Relaxed structures from a DFT study of Cd on Si's site in SiC (P63mc)

They can include metastable forms and reference structures, such as a clean host or a free molecule. Learned potentials proposed many of the starting structures, and made any amorphous part.

A periodic cell (C92CdSi91, charge -2), relaxed in r2SCAN:
184
Lattice="1.5389 7.9964 10.0772 10.7724 7.9964 0 -9.2335 10.6619 0" pbc="T T T"
Si -1.567 2.677 0.006
Si 1.565 2.68 0.008
Si -3.088 5.329 0.005
Si -0.001 5.318 0.012
Si 3.086 5.331 0.005
Si 6.159 5.332 0.01
Si -4.623 7.999 0.007
Si -1.542 7.987 0.011
Si 1.54 7.989 0.011
Si 4.621 7.999 0.007
Si 7.703 7.996 0.011
Si -6.166 10.669 0.012
Si -3.083 10.659 0.009
Si -0.003 10.655 0.008
Si 3.072 10.659 0.008
Si 6.15 10.665 0.003
Si -4.614 13.333 0.008
Si -1.538 13.323 0.008
Si 1.544 13.325 0.007
Si 4.62 13.321 0.008
Si 0.005 15.981 0.006
Si 3.077 15.986 0.007
Si 1.538 18.623 0.006
C 1.76 2.793 1.803
C 9.012 10.788 1.8
C 1.538 18.4 1.802
C -0.001 5.329 1.896
C 3.103 5.37 1.893
C -4.624 8.006 1.895
C -1.543 7.995 1.898
C 1.538 7.996 1.898
C 4.622 8.007 1.895
C 7.697 7.995 1.896
C -6.161 10.665 1.896
C -3.08 10.653 1.897
C -0.006 10.654 1.896
C 3.061 10.656 1.895
C 6.111 10.659 1.892
C -4.57 13.325 1.895
C -1.531 13.308 1.896
C 1.541 13.315 1.895
C 4.618 13.314 1.895
C 7.67 13.366 1.893
C -0.019 15.948 1.894
C -3.071 15.993 1.896
C 3.1 15.952 1.895
Si -1.57 4.44 2.508
Si 1.57 4.443 2.51
Si -3.091 7.119 2.526
Si -0.001 7.097 2.526
Si 3.089 7.12 2.525
Si 6.165 7.112 2.523
Si -4.631 9.78 2.525
Si -1.543 9.768 2.528
Si 1.53 9.77 2.528
Si 4.603 9.777 2.525
Si 7.679 9.796 2.507
Cd 10.772 9.772 2.527
Si -3.064 12.432 2.525
Si 0.004 12.431 2.525
Si 3.077 12.432 2.523
Si 6.155 12.434 2.519
Si -6.142 12.465 2.51
Si -4.61 15.105 2.519
Si -1.541 15.084 2.522
Si 1.54 15.094 2.519
Si 4.621 15.088 2.522
Si 0.014 17.738 2.508
Si 3.061 17.742 2.509
C 1.544 4.439 4.418
C -0.003 7.103 4.421
C 3.082 7.11 4.421
C -4.625 9.772 4.419
C -1.543 9.769 4.421
C 1.535 9.771 4.422
C 4.614 9.772 4.421
C 7.694 9.773 4.416
C -6.155 12.442 4.419
C -3.076 12.434 4.42
C 0.001 12.436 4.419
C 3.078 12.437 4.418
C 6.156 12.435 4.417
C 9.226 12.434 4.417
C -4.613 15.102 4.416
C -1.54 15.099 4.418
C 1.539 15.1 4.418
C 4.617 15.1 4.419
C 7.689 15.105 4.423
C -3.075 17.769 4.42
C 0.003 17.762 4.419
C 3.071 17.763 4.419
C 1.539 20.432 4.691
Si -0.002 5.315 5.033
Si -1.541 7.991 5.045
Si 1.538 7.991 5.044
Si 4.621 7.995 5.045
Si -3.086 10.658 5.04
Si -0.004 10.659 5.045
Si 3.077 10.66 5.046
Si 6.163 10.657 5.04
Si -4.621 13.324 5.04
Si -1.54 13.325 5.042
Si 1.539 13.326 5.044
Si 4.619 13.326 5.041
Si 7.697 13.321 5.043
Si -6.155 15.986 5.039
Si -3.077 15.991 5.041
Si 0.001 15.994 5.043
Si 3.075 15.995 5.043
Si 6.151 15.994 5.044
Si -1.529 18.661 5.036
Si 4.602 18.662 5.035
Si 9.242 10.652 5.075
Si 1.537 18.667 5.077
Si 3.067 21.316 5.077
C 1.538 7.988 6.93
C -3.087 10.657 6.924
C -0.005 10.659 6.93
C 3.078 10.662 6.931
C 6.158 10.66 6.928
C -4.612 13.326 6.932
C -1.539 13.33 6.924
C 1.539 13.325 6.931
C 4.616 13.332 6.925
C 7.69 13.327 6.935
C 10.768 13.316 6.924
C -6.145 15.989 6.926
C -3.074 15.994 6.932
C 0 15.986 6.937
C 3.077 15.987 6.937
C 6.151 15.994 6.934
C 9.23 15.986 6.933
C -4.614 18.658 6.933
C -1.535 18.657 6.934
C 4.61 18.658 6.932
C 1.539 18.628 6.974
C -0.022 21.332 6.971
C 3.102 21.333 6.972
Si -1.552 11.553 7.55
Si -7.695 16.861 7.55
Si -0.002 8.879 7.569
Si 3.077 8.882 7.568
Si 1.537 11.547 7.569
Si 4.626 11.555 7.552
Si 7.69 11.552 7.58
Si -3.078 14.216 7.562
Si -0.001 14.212 7.566
Si 3.077 14.213 7.567
Si 6.156 14.217 7.564
Si 9.235 14.208 7.565
Si -4.615 16.881 7.565
Si -1.536 16.882 7.565
Si 1.538 16.869 7.583
Si 4.612 16.883 7.565
Si 7.693 16.879 7.564
Si -3.074 19.546 7.564
Si 0.003 19.545 7.574
Si 3.073 19.546 7.574
Si 6.149 19.546 7.56
Si 1.539 22.203 7.572
Si 4.626 22.213 7.579
C -1.565 11.562 9.418
C 4.64 11.564 9.421
C 3.079 24.845 9.42
C 3.075 8.884 9.454
C 1.537 11.547 9.455
C -3.083 14.221 9.456
C -0.003 14.21 9.46
C 3.079 14.212 9.461
C 6.162 14.222 9.457
C 9.237 14.211 9.459
C -4.618 16.884 9.459
C -1.539 16.878 9.461
C 1.537 16.867 9.475
C 4.616 16.88 9.461
C 7.696 16.882 9.457
C 10.771 16.878 9.454
C -3.078 19.547 9.46
C -0.004 19.54 9.469
C 3.075 19.542 9.469
C 6.146 19.543 9.454
C -1.538 22.216 9.47
C 1.54 22.202 9.465
C 4.629 22.207 9.468

A periodic cell (C92CdSi91, atomic moments summing to 1.2 μB), relaxed in r2SCAN:
184
Lattice="1.5389 7.9964 10.0772 10.7724 7.9964 0 -9.2335 10.6619 0" pbc="T T T"
Si -3.082 5.336 -0.001
Si 0.001 5.329 0.003
Si 6.159 5.335 0.007
Si -4.618 7.997 0.004
Si -1.542 7.992 0.012
Si 1.541 7.99 0.011
Si 4.619 7.999 0.004
Si 7.696 7.996 0.003
Si -6.155 10.662 0.003
Si -3.08 10.661 0.009
Si -0.002 10.654 0.01
Si 3.075 10.659 0.007
Si 6.149 10.661 -0.001
Si -4.612 13.333 0.003
Si -1.54 13.324 0.009
Si 1.54 13.323 0.007
Si 4.619 13.324 0.006
Si 0 15.985 0.002
Si 3.083 15.986 0.001
C 1.752 2.787 1.774
C 8.991 10.797 1.79
C 1.536 18.379 1.791
C 0.002 5.33 1.892
C 3.104 5.363 1.887
C -4.621 8.001 1.893
C -1.541 7.994 1.898
C 1.542 7.995 1.897
C 4.622 8.006 1.893
C 7.695 7.994 1.894
C -6.157 10.663 1.893
C -3.079 10.657 1.897
C -0.003 10.657 1.897
C 3.069 10.66 1.895
C 6.123 10.666 1.89
C -4.576 13.33 1.891
C -1.53 13.318 1.897
C 1.542 13.319 1.895
C 4.619 13.319 1.894
C 7.674 13.355 1.889
C -3.071 15.997 1.894
C -0.011 15.959 1.891
C 3.09 15.959 1.891
Si -1.557 4.482 2.532
Si 1.57 4.46 2.508
Si -3.085 7.123 2.529
Si 0.002 7.107 2.524
Si 3.088 7.119 2.523
Si 6.154 7.108 2.526
Si -4.62 9.776 2.525
Si -1.541 9.77 2.526
Si 1.533 9.77 2.523
Si 4.601 9.774 2.526
Si 7.653 9.767 2.536
Cd 10.801 9.786 2.545
Si -3.064 12.434 2.524
Si 0.003 12.433 2.525
Si 3.078 12.435 2.525
Si 6.153 12.439 2.527
Si -6.125 12.454 2.511
Si -4.608 15.107 2.521
Si -1.547 15.089 2.527
Si 1.539 15.092 2.528
Si 4.627 15.091 2.526
Si -0.023 17.732 2.539
Si 3.102 17.733 2.535
C 1.539 4.433 4.412
C -0.001 7.104 4.418
C 3.079 7.105 4.417
C -4.621 9.773 4.418
C -1.54 9.771 4.419
C 1.537 9.771 4.416
C 4.613 9.772 4.418
C 7.689 9.772 4.424
C -6.163 12.441 4.415
C -3.078 12.436 4.418
C -0.001 12.436 4.419
C 3.077 12.437 4.418
C 6.154 12.437 4.42
C 9.227 12.431 4.422
C -4.614 15.102 4.416
C -1.541 15.101 4.419
C 1.537 15.101 4.422
C 4.616 15.104 4.418
C 7.691 15.104 4.421
C -3.079 17.769 4.42
C -0.003 17.761 4.429
C 3.07 17.767 4.426
C 1.513 20.418 4.679
Si 0 5.322 5.035
Si -1.54 7.993 5.041
Si 1.54 7.993 5.038
Si 4.616 7.995 5.043
Si -3.082 10.659 5.038
Si -0.001 10.659 5.04
Si 3.075 10.66 5.04
Si 6.154 10.66 5.043
Si -4.621 13.325 5.039
Si -1.54 13.326 5.04
Si 1.538 13.324 5.043
Si 4.616 13.329 5.039
Si 7.692 13.326 5.047
Si -6.155 15.986 5.036
Si -3.079 15.991 5.043
Si -0.002 15.986 5.05
Si 3.075 15.99 5.048
Si 6.153 15.994 5.045
Si -1.541 18.655 5.048
Si 4.611 18.661 5.041
Si 9.218 10.658 5.093
Si 1.529 18.643 5.096
Si 3.076 21.321 5.076
C 1.541 7.992 6.926
C -3.083 10.659 6.924
C -0.002 10.661 6.928
C 3.081 10.663 6.925
C 6.16 10.661 6.925
C -4.616 13.326 6.93
C -1.54 13.328 6.925
C 1.539 13.326 6.93
C 4.62 13.333 6.921
C 7.693 13.329 6.935
C 10.77 13.321 6.923
C -6.15 15.987 6.924
C -3.078 15.992 6.931
C -0.001 15.985 6.938
C 3.077 15.988 6.937
C 6.155 15.997 6.932
C 9.234 15.992 6.928
C -4.615 18.658 6.928
C -1.54 18.656 6.936
C 4.613 18.658 6.932
C 1.537 18.627 6.98
C -0.024 21.333 6.977
C 3.089 21.327 6.966
Si -1.547 11.553 7.543
Si 4.629 11.558 7.541
Si -7.693 16.869 7.541
Si 0 8.881 7.554
Si 3.082 8.885 7.556
Si 1.541 11.55 7.556
Si 7.685 11.556 7.582
Si -3.078 14.215 7.559
Si -0.001 14.21 7.562
Si 3.081 14.211 7.561
Si 6.157 14.221 7.56
Si 9.235 14.214 7.559
Si -4.617 16.882 7.559
Si -1.539 16.878 7.565
Si 1.537 16.864 7.586
Si 4.615 16.881 7.564
Si 7.696 16.881 7.56
Si -3.078 19.548 7.563
Si -0.002 19.543 7.577
Si 3.075 19.54 7.574
Si 6.152 19.545 7.56
Si 1.535 22.209 7.571
Si 4.624 22.212 7.573
C 3.084 8.887 9.448
C -1.561 11.562 9.429
C 1.544 11.552 9.448
C 4.648 11.568 9.409
C 3.081 24.85 9.427
C -3.081 14.218 9.454
C -0.002 14.213 9.457
C 3.08 14.213 9.456
C 6.163 14.224 9.454
C 9.238 14.216 9.456
C -4.617 16.88 9.454
C -1.539 16.88 9.46
C 1.538 16.868 9.474
C 4.616 16.88 9.459
C 7.697 16.882 9.456
C 10.774 16.88 9.451
C -3.077 19.549 9.458
C -0.002 19.542 9.469
C 3.076 19.541 9.467
C 6.15 19.546 9.455
C -1.537 22.219 9.469
C 1.539 22.206 9.464
C 4.623 22.207 9.464
Si 1.546 7.977 10.035
Si -0.011 10.673 10.034
Si 3.118 10.684 10.044
Si 4.627 13.33 10.074

A periodic cell (C92CdSi91, charge -1, atomic moments summing to 0.6 μB), relaxed in r2SCAN:
184
Lattice="1.5389 7.9964 10.0772 10.7724 7.9964 0 -9.2335 10.6619 0" pbc="T T T"
Si -3.081 5.333 0
Si 0.002 5.324 0.007
Si 3.087 5.332 0.003
Si 6.157 5.332 0.011
Si -4.622 7.998 0.006
Si -1.542 7.99 0.01
Si 1.54 7.99 0.01
Si 4.62 7.999 0.005
Si 7.7 7.991 0.006
Si -6.166 10.665 0.01
Si -3.084 10.658 0.011
Si -0.004 10.655 0.01
Si 3.073 10.659 0.007
Si -4.616 13.331 0.007
Si -1.54 13.322 0.01
Si 1.542 13.324 0.008
Si 4.619 13.322 0.007
Si 0.003 15.979 0.006
Si 3.075 15.986 0.005
C 1.744 2.803 1.798
C 8.987 10.794 1.783
C 1.51 18.412 1.792
C 0.006 5.331 1.894
C 3.105 5.373 1.892
C -4.624 8 1.894
C -1.541 7.994 1.897
C 1.541 7.997 1.897
C 4.625 8.008 1.894
C 7.694 7.986 1.894
C -6.17 10.666 1.897
C -3.086 10.652 1.897
C -0.005 10.655 1.897
C 3.07 10.658 1.894
C 6.127 10.665 1.89
C -4.582 13.326 1.895
C -1.537 13.306 1.897
C 1.541 13.316 1.896
C 4.62 13.316 1.895
C 7.677 13.349 1.89
C -0.024 15.943 1.894
C -3.073 15.991 1.897
C 3.089 15.959 1.893
Si -1.547 4.472 2.532
Si 1.579 4.456 2.512
Si -3.086 7.12 2.528
Si 0.002 7.105 2.526
Si 3.091 7.123 2.525
Si 6.158 7.105 2.526
Si -4.634 9.778 2.525
Si -1.545 9.77 2.527
Si 1.534 9.771 2.527
Si 4.606 9.775 2.527
Si 7.661 9.76 2.53
Cd 10.802 9.756 2.539
Si -3.07 12.43 2.526
Si 0.002 12.432 2.525
Si 3.077 12.434 2.525
Si 6.153 12.437 2.526
Si -6.144 12.465 2.512
Si -4.612 15.107 2.52
Si -1.546 15.08 2.525
Si 1.535 15.094 2.521
Si 4.619 15.092 2.524
Si -0.001 17.725 2.513
Si 3.059 17.745 2.513
C 1.544 4.442 4.417
C -0.002 7.105 4.42
C 3.082 7.11 4.421
C -4.627 9.773 4.42
C -1.544 9.77 4.42
C 1.536 9.771 4.419
C 4.616 9.773 4.421
C 7.696 9.772 4.422
C -6.162 12.445 4.418
C -3.08 12.434 4.421
C 0 12.435 4.419
C 3.078 12.436 4.418
C 6.156 12.437 4.419
C 9.229 12.434 4.422
C -4.613 15.102 4.416
C -1.541 15.098 4.421
C 1.537 15.1 4.418
C 4.614 15.103 4.418
C 7.689 15.105 4.421
C -3.077 17.768 4.422
C 0 17.762 4.418
C 3.065 17.77 4.417
C 1.53 20.44 4.683
Si 0.002 5.321 5.037
Si -1.541 7.993 5.043
Si 1.54 7.992 5.043
Si 4.619 7.995 5.046
Si -3.087 10.658 5.039
Si -0.003 10.658 5.042
Si 3.077 10.659 5.044
Si 6.159 10.659 5.044
Si -4.623 13.324 5.041
Si -1.541 13.324 5.04
Si 1.538 13.325 5.042
Si 4.615 13.328 5.041
Si 7.693 13.326 5.045
Si -6.153 15.988 5.038
Si -3.078 15.99 5.044
Si -0.001 15.991 5.044
Si 3.072 15.996 5.042
Si 6.149 15.994 5.043
Si -1.532 18.654 5.043
Si 4.601 18.664 5.037
Si 9.237 10.657 5.091
Si 1.53 18.665 5.081
Si 3.067 21.325 5.081
C 1.539 7.988 6.928
C -3.085 10.657 6.926
C -0.003 10.658 6.929
C 3.079 10.66 6.928
C 6.158 10.659 6.928
C -4.613 13.326 6.933
C -1.539 13.327 6.927
C 1.539 13.325 6.93
C 4.617 13.332 6.924
C 7.691 13.328 6.935
C 10.767 13.317 6.924
C -6.146 15.988 6.925
C -3.076 15.992 6.933
C -0.001 15.986 6.936
C 3.076 15.989 6.934
C 6.152 15.995 6.932
C 9.231 15.987 6.93
C -4.615 18.657 6.933
C -1.538 18.656 6.936
C 4.611 18.659 6.931
C 1.536 18.633 6.972
C -0.025 21.334 6.977
C 3.099 21.334 6.972
Si -1.548 11.55 7.546
Si 4.625 11.554 7.55
Si -7.694 16.861 7.546
Si -0.001 8.876 7.558
Si 3.077 8.882 7.565
Si 1.54 11.547 7.561
Si 7.686 11.554 7.584
Si -3.078 14.215 7.562
Si 0 14.212 7.563
Si 3.078 14.213 7.563
Si 6.155 14.219 7.563
Si 9.235 14.209 7.563
Si -4.616 16.881 7.565
Si -1.538 16.879 7.565
Si 1.537 16.87 7.581
Si 4.612 16.883 7.562
Si 7.693 16.878 7.561
Si -3.077 19.546 7.566
Si -0.001 19.545 7.577
Si 3.074 19.546 7.574
Si 6.15 19.546 7.559
Si 1.538 22.205 7.574
Si 4.626 22.213 7.579
C -1.559 11.56 9.429
C 4.64 11.565 9.42
C 10.772 16.871 9.447
C 3.077 24.842 9.417
C 3.073 8.884 9.455
C 1.542 11.549 9.451
C -3.079 14.217 9.457
C 0 14.211 9.459
C 3.08 14.212 9.459
C 6.161 14.223 9.456
C 9.236 14.21 9.459
C -4.619 16.882 9.46
C -1.54 16.877 9.461
C 1.538 16.869 9.473
C 4.616 16.879 9.459
C 7.698 16.881 9.457
C -3.08 19.547 9.461
C -0.006 19.539 9.47
C 3.075 19.541 9.468
C 6.151 19.543 9.455
C -1.54 22.215 9.472
C 1.538 22.201 9.465
C 4.627 22.207 9.468
Si -0.011 10.662 10.038
Si 3.108 10.677 10.074
Si 7.689 18.658 10.076
Si 3.076 26.615 10.066

A periodic cell (C92CdSi91, charge +1, atomic moments summing to 1.7 μB), relaxed in r2SCAN:
184
Lattice="1.5389 7.9964 10.0772 10.7724 7.9964 0 -9.2335 10.6619 0" pbc="T T T"
Si -0.001 5.333 0
Si 6.156 5.334 0.004
Si -4.618 7.997 0.002
Si -1.542 7.994 0.006
Si 1.539 7.994 0.006
Si 4.616 7.999 0.001
Si -6.154 10.66 0.001
Si -3.079 10.659 0.006
Si -0.002 10.656 0.007
Si 3.074 10.659 0.004
Si -4.608 13.327 0.001
Si -1.54 13.323 0.006
Si 1.54 13.322 0.004
Si 4.618 13.323 0.002
C 1.777 2.803 1.791
C 8.995 10.799 1.788
C 1.537 18.382 1.792
C 0 5.333 1.893
C 3.103 5.359 1.886
C -4.622 8.001 1.89
C -1.541 7.996 1.894
C 1.539 7.997 1.893
C 4.62 8.003 1.89
C 7.692 7.992 1.891
C -6.157 10.661 1.894
C -3.079 10.656 1.894
C -0.004 10.658 1.893
C 3.067 10.66 1.891
C 6.12 10.667 1.885
C -4.58 13.33 1.89
C -1.533 13.317 1.892
C 1.54 13.318 1.89
C 4.615 13.32 1.889
C 7.67 13.357 1.886
C -3.073 15.994 1.891
C -0.012 15.955 1.887
C 3.089 15.956 1.887
Si -1.563 4.489 2.526
Si 1.562 4.491 2.528
Si -3.085 7.126 2.526
Si -0.001 7.115 2.523
Si 3.083 7.127 2.525
Si 6.15 7.106 2.524
Si -4.615 9.771 2.525
Si -1.54 9.771 2.523
Si 1.532 9.773 2.522
Si 4.597 9.774 2.524
Si 7.643 9.766 2.526
Cd 10.771 9.77 2.514
Si -6.103 12.433 2.531
Si -3.059 12.429 2.526
Si 0.003 12.432 2.523
Si 3.076 12.434 2.522
Si 6.149 12.441 2.523
Si -4.606 15.108 2.524
Si -1.549 15.086 2.525
Si 1.539 15.089 2.524
Si 4.628 15.089 2.524
Si -0.03 17.724 2.529
Si 3.104 17.725 2.53
C 1.543 4.445 4.418
C -0.002 7.107 4.416
C 3.08 7.11 4.416
C -4.62 9.772 4.417
C -1.541 9.771 4.416
C 1.536 9.771 4.415
C 4.613 9.773 4.416
C 7.691 9.772 4.416
C -6.151 12.438 4.42
C -3.075 12.435 4.417
C 0 12.435 4.415
C 3.076 12.436 4.415
C 6.153 12.438 4.416
C 9.227 12.439 4.416
C -4.613 15.103 4.415
C -1.541 15.101 4.416
C 1.538 15.099 4.418
C 4.617 15.101 4.415
C 7.691 15.106 4.417
C -3.078 17.769 4.417
C -0.002 17.762 4.42
C 3.076 17.762 4.42
C 1.54 20.433 4.7
Si -0.003 5.332 5.039
Si -1.542 7.996 5.04
Si 1.538 7.996 5.037
Si 4.617 7.997 5.042
Si -3.08 10.658 5.038
Si -0.003 10.659 5.037
Si 3.074 10.661 5.037
Si 6.149 10.663 5.039
Si -4.607 13.328 5.043
Si -1.537 13.325 5.039
Si 1.538 13.322 5.04
Si 4.613 13.327 5.038
Si 7.686 13.332 5.043
Si -6.146 15.997 5.039
Si -3.076 15.992 5.043
Si -0.002 15.981 5.046
Si 3.077 15.981 5.045
Si 6.152 15.992 5.044
Si -1.542 18.654 5.046
Si 4.617 18.654 5.046
Si 9.199 10.679 5.08
Si 1.538 18.615 5.081
Si 3.113 21.342 5.079
C 1.539 7.992 6.926
C -3.083 10.658 6.923
C -0.004 10.66 6.926
C 3.077 10.661 6.926
C 6.157 10.661 6.924
C -4.613 13.326 6.929
C -1.54 13.329 6.923
C 1.538 13.325 6.928
C 4.617 13.33 6.923
C 7.692 13.329 6.931
C 10.769 13.322 6.923
C -6.149 15.99 6.924
C -3.078 15.993 6.93
C -0.002 15.987 6.933
C 3.077 15.987 6.933
C 6.154 15.994 6.93
C 9.232 15.991 6.927
C -4.616 18.659 6.928
C -1.54 18.657 6.932
C 4.614 18.656 6.93
C 1.537 18.641 6.965
C -0.013 21.328 6.963
C 3.09 21.328 6.962
Si -1.549 11.553 7.539
Si 4.622 11.554 7.54
Si -7.693 16.87 7.54
Si -0.003 8.881 7.55
Si 3.079 8.882 7.551
Si 1.537 11.55 7.551
Si 7.683 11.558 7.573
Si -3.076 14.217 7.559
Si -0.001 14.211 7.56
Si 3.077 14.211 7.56
Si 6.154 14.219 7.559
Si 9.232 14.216 7.558
Si -4.615 16.883 7.559
Si -1.539 16.878 7.563
Si 1.537 16.862 7.576
Si 4.615 16.878 7.562
Si 7.693 16.88 7.558
Si -3.08 19.547 7.561
Si -0.006 19.541 7.573
Si 3.081 19.54 7.572
Si 6.154 19.545 7.558
Si 1.538 22.213 7.569
Si 4.631 22.216 7.57
C -1.566 11.564 9.427
C 1.537 11.551 9.45
C 4.64 11.564 9.428
C 10.77 16.878 9.449
C 3.078 24.846 9.426
C 3.078 8.883 9.451
C -3.083 14.219 9.452
C -0.002 14.214 9.456
C 3.078 14.213 9.456
C 6.16 14.221 9.453
C 9.235 14.214 9.453
C -4.618 16.881 9.455
C -1.54 16.88 9.457
C 1.537 16.874 9.465
C 4.614 16.88 9.456
C 7.694 16.881 9.453
C -3.078 19.547 9.456
C -0.002 19.543 9.463
C 3.075 19.542 9.461
C 6.148 19.546 9.451
C -1.537 22.216 9.462
C 1.538 22.205 9.458
C 4.62 22.206 9.459
Si 1.537 7.97 10.028
Si -0.022 10.672 10.025
Si 3.097 10.673 10.026
Si -1.546 13.335 10.073
Si 4.623 13.335 10.073
Si 9.229 15.99 10.076
Si 7.683 18.658 10.071
Si 1.535 23.979 10.075
Si 4.621 23.98 10.076

A periodic cell (C48CdSi47, charge +1, net moment 3 μB), relaxed in HSE06:
96
Lattice="0 0 10.0772 9.2335 5.3309 0 0 10.6619 0" pbc="T T T"
Si 6.157 5.331 -0.001
C 1.77 2.798 1.789
C 7.462 8.131 1.788
C 0.001 10.394 1.788
C -0.001 5.333 1.889
C 3.094 5.349 1.886
C 6.154 5.33 1.891
C 1.543 7.97 1.884
C 4.584 8.003 1.886
C 3.08 10.66 1.889
C 6.134 10.679 1.884
C 4.639 13.332 1.885
C 7.684 13.296 1.886
Si 4.615 4.442 2.523
Si 1.554 4.487 2.528
Si 3.076 7.11 2.525
Si 6.107 7.103 2.525
Cd 9.227 7.105 2.513
Si 1.57 9.737 2.527
Si 4.615 9.77 2.521
Si 7.678 9.818 2.527
Si 3.124 12.429 2.528
Si 6.156 12.436 2.525
Si 9.23 12.439 2.521
Si 7.667 15.064 2.526
C 1.541 4.445 4.415
C 4.617 4.442 4.414
C 3.078 7.105 4.412
C 6.151 7.109 4.415
C 1.542 9.766 4.416
C 4.615 9.773 4.413
C 7.689 9.78 4.416
C 3.081 12.439 4.415
C 6.153 12.441 4.412
C 9.232 12.438 4.413
C 7.694 15.099 4.416
C 0 1.777 4.689
Si 4.622 2.668 5.042
Si 0 5.333 5.041
Si 3.083 5.334 5.042
Si 6.154 5.33 5.039
Si 1.541 7.986 5.039
Si 4.609 7.999 5.039
Si 3.08 10.661 5.041
Si 6.147 10.669 5.039
Si 7.693 13.319 5.04
Si 1.575 2.686 5.073
Si 7.659 8.019 5.07
Si 0.003 10.62 5.07
C 3.083 5.336 6.924
C 6.159 5.332 6.925
C 1.543 7.988 6.922
C 4.611 7.995 6.922
C 3.077 10.659 6.925
C 6.15 10.669 6.922
C 9.232 10.662 6.925
C 4.624 13.328 6.924
C 7.691 13.322 6.923
C 1.554 2.674 6.956
C 7.678 8.007 6.953
C 0.001 10.642 6.953
Si 0 3.561 7.555
Si 3.101 3.567 7.554
Si 1.541 6.214 7.557
Si 4.621 6.221 7.558
Si 7.693 6.218 7.555
Si 0.002 8.857 7.552
Si 3.075 8.883 7.557
Si 6.134 8.899 7.552
Si 1.545 11.546 7.555
Si 7.692 11.548 7.557
Si 4.614 11.554 7.557
Si 6.16 14.217 7.558
C 0.001 3.559 9.45
C 3.105 3.569 9.436
C 7.695 6.218 9.45
C 0 8.854 9.433
C 6.13 8.899 9.433
C 1.544 11.548 9.449
C 1.542 6.214 9.452
C 4.622 6.223 9.453
C 3.073 8.883 9.451
C 7.691 11.546 9.452
C 4.614 11.555 9.452
C 6.162 14.217 9.453
Si 1.557 2.676 10.02
Si 7.675 8.009 10.022
Si 0.002 10.638 10.021
Si 3.083 5.337 10.074
Si 1.54 7.988 10.073
Si 4.609 7.998 10.074
Si 3.079 10.658 10.075
Si 6.149 10.666 10.073
Si 9.232 10.664 10.075
Si 4.624 13.329 10.074
Si 7.692 13.319 10.075

A periodic cell (C48CdSi47, net moment 2 μB), relaxed in HSE06:
96
Lattice="0 0 10.0772 9.2335 5.3309 0 0 10.6619 0" pbc="T T T"
Si 0 5.331 0.001
Si 6.161 5.334 0.001
Si 1.542 7.988 -0.001
Si 4.614 7.999 0.002
Si 7.697 13.323 0.003
C 1.739 2.781 1.784
C 7.455 8.127 1.796
C 9.227 15.722 1.796
C 0.004 5.33 1.889
C 6.157 5.331 1.891
C 3.1 5.36 1.884
C 1.547 7.973 1.887
C 4.586 8.007 1.889
C 3.079 10.665 1.887
C 6.137 10.681 1.886
C 4.651 13.331 1.884
C 7.688 13.295 1.89
Cd 0.036 1.799 2.526
Si 3.103 1.798 2.5
Si 4.616 4.442 2.517
Si 1.571 4.454 2.5
Si 0.001 7.103 2.52
Si 3.079 7.108 2.523
Si 6.11 7.104 2.53
Si 1.566 9.744 2.53
Si 4.612 9.777 2.519
Si 7.682 9.812 2.528
Si 6.155 12.439 2.523
Si 7.669 15.066 2.53
C 3.072 1.776 4.404
C 1.535 4.434 4.404
C 4.613 4.439 4.412
C 3.073 7.103 4.413
C 6.144 7.108 4.42
C 1.536 9.769 4.419
C 4.614 9.771 4.412
C 7.688 9.772 4.419
C 6.152 12.438 4.412
C 9.231 12.437 4.413
C 7.689 15.096 4.42
C 9.204 7.09 4.67
Si 4.612 2.662 5.033
Si 0.002 5.327 5.033
Si 3.072 5.325 5.032
Si 6.15 5.327 5.037
Si 1.538 7.99 5.039
Si 4.605 7.996 5.039
Si 3.077 10.665 5.034
Si 6.148 10.664 5.037
Si 7.691 13.319 5.039
Si 1.546 2.667 5.062
Si 7.669 8 5.077
Si 9.226 15.969 5.079
C 1.551 2.671 6.95
C 3.079 5.334 6.916
C 6.156 5.332 6.924
C 1.542 7.988 6.924
C 4.609 7.995 6.924
C 3.079 10.66 6.923
C 6.152 10.668 6.923
C 9.232 10.661 6.922
C 4.625 13.327 6.917
C 7.694 13.323 6.924
C 7.671 8.01 6.963
C 0.001 10.637 6.963
Si 3.099 3.563 7.549
Si 0.001 3.558 7.56
Si 1.542 6.213 7.556
Si 4.616 6.22 7.555
Si 7.694 6.219 7.558
Si 0.004 8.863 7.559
Si 3.075 8.884 7.557
Si 6.135 8.898 7.558
Si 1.546 11.548 7.561
Si 7.694 11.549 7.557
Si 4.615 11.555 7.556
Si 6.16 14.216 7.556
C 3.112 3.572 9.417
C 0.005 8.858 9.44
C 6.134 8.902 9.438
C 0.009 3.56 9.451
C 1.544 6.215 9.452
C 4.625 6.226 9.45
C 7.697 6.222 9.452
C 3.077 8.883 9.452
C 1.549 11.555 9.451
C 4.617 11.557 9.452
C 7.694 11.55 9.452
C 6.168 14.22 9.451
Si 7.685 8.011 10.033
Si 0.007 10.649 10.033
Si 1.578 2.689 10.052
Si 4.626 2.674 10.073
Si 3.089 5.333 10.073
Si 3.078 10.662 10.076
Si 6.152 10.668 10.076
